Relaxed point defects in Cu2GeTeSe2 (Imm2)

Each is one defect in a periodic cell, named by the atoms that it adds and removes. Nearby atoms may have rearranged, and its site needn't be the most stable one. Unless it was free, the lattice is the bulk crystal's, which may come from another functional.

One Se vacancy (Cu16Ge8Se15Te8), relaxed in r2SCAN:
47
Lattice="8.1358 0 -5.7292 -16.2715 0 0 0 11.9396 0" pbc="T T T"
Cu 0.001 3.877 -5.657
Ge 0.001 0.028 -5.416
Ge -4.125 11.895 -5.447
Ge 4.127 11.895 -5.447
Ge -8.135 0.288 -5.039
Te -4.072 5.972 -4.278
Te 0.001 6.02 -4.259
Te 4.074 5.972 -4.278
Se -8.135 9.894 -4.252
Se -4.019 2.036 -4.244
Se 4.021 2.036 -4.244
Te -8.135 5.961 -4.24
Se -4.053 9.892 -4.158
Se 0.001 9.911 -4.201
Se 4.054 9.892 -4.158
Se 0.001 2.041 -4.143
Cu -10.132 9.786 -2.957
Cu -6.138 9.786 -2.957
Cu -2.043 2.006 -2.863
Cu 2.044 2.006 -2.863
Cu -2.008 9.86 -2.877
Cu 2.01 9.86 -2.877
Ge -2.044 5.984 -2.553
Ge 2.046 5.984 -2.553
Cu -10.689 2.093 -2.541
Cu -5.581 2.093 -2.541
Ge -10.186 5.973 -2.543
Ge -6.084 5.973 -2.543
Se -14.2 3.895 -1.357
Se -2.07 3.895 -1.357
Te -10.183 11.863 -1.412
Te -6.087 11.863 -1.412
Se -10.132 3.947 -1.268
Se -6.138 3.947 -1.268
Se -14.235 8.029 -1.319
Se -10.179 8.015 -1.317
Se -6.091 8.015 -1.317
Se -2.035 8.029 -1.319
Te -14.356 11.914 -1.312
Te -1.914 11.914 -1.312
Cu 0.001 4.276 -0.352
Cu -8.135 8.104 -0.058
Cu 0.001 8.052 -0.05
Cu -12.193 3.889 -0.04
Cu -4.076 3.889 -0.04
Cu -12.208 8.089 -0.021
Cu -4.062 8.089 -0.021
